Relaxed structures from a DFT study of a free-standing (100) film of 12 cation layers cut from monoclinic (P21/c) ZrO2; bare

They can include metastable forms, forms that only their symmetry keeps from distorting, and reference structures, such as a clean host or a free molecule. Many lattices were held, and may come from another functional. Learned potentials proposed many of the starting structures, and made any amorphous part.

A film (48 O and 24 Zr atoms), relaxed in r2SCAN+rVV10:
72
Lattice="5.2336 0 0 0 5.2913 0 0 0 43.6" pbc="T T F"
O 0.955 1.307 7.017
O 1.652 3.952 7.017
Zr 2.247 0.258 8.05
Zr 0.36 2.904 8.05
O 3.858 1.554 8.817
O 3.983 4.2 8.817
O 1.337 1.704 9.493
O 1.271 4.35 9.493
Zr 4.97 0.332 10.265
Zr 2.872 2.977 10.265
O 4.399 2.127 11.294
O 3.444 4.772 11.295
O 0.812 0.285 12.048
O 1.796 2.93 12.048
Zr 0.227 2.091 13.073
Zr 2.382 4.737 13.073
O 3.873 0.738 13.939
O 3.969 3.383 13.938
O 1.346 0.865 14.47
O 1.263 3.51 14.47
Zr 2.834 2.155 15.334
Zr 5.008 4.801 15.334
O 4.405 1.32 16.362
O 3.436 3.966 16.362
O 1.788 2.115 17.11
O 0.818 4.761 17.111
Zr 0.213 1.282 18.138
Zr 2.393 3.928 18.138
O 3.964 2.573 19.005
O 3.876 5.219 19.005
O 1.348 0.054 19.533
O 1.259 2.7 19.533
Zr 2.829 1.345 20.4
Zr 5.011 3.991 20.4
O 4.408 0.518 21.424
O 3.433 3.163 21.424
O 1.791 1.311 22.176
O 0.816 3.956 22.177
Zr 0.213 0.483 23.2
Zr 2.395 3.128 23.201
O 3.966 1.776 24.067
O 3.876 4.422 24.068
O 1.261 1.901 24.596
O 1.348 4.547 24.595
Zr 2.831 0.548 25.462
Zr 5.012 3.194 25.462
O 3.437 2.36 26.49
O 4.408 5.006 26.489
O 1.79 0.508 27.238
O 0.82 3.153 27.238
Zr 2.393 2.318 28.266
Zr 0.219 4.963 28.266
O 3.964 0.964 29.13
O 3.881 3.609 29.13
O 1.258 1.089 29.662
O 1.354 3.735 29.661
Zr 5.001 2.382 30.527
Zr 2.845 5.028 30.527
O 3.432 1.543 31.552
O 4.416 4.189 31.551
O 0.829 2.346 32.306
O 1.785 4.992 32.305
Zr 2.356 1.495 33.335
Zr 0.258 4.141 33.335
O 3.957 0.123 34.107
O 3.891 2.768 34.107
O 1.245 0.272 34.783
O 1.369 2.918 34.783
Zr 4.868 1.568 35.55
Zr 2.98 4.214 35.55
O 3.576 0.52 36.583
O 4.273 3.166 36.583
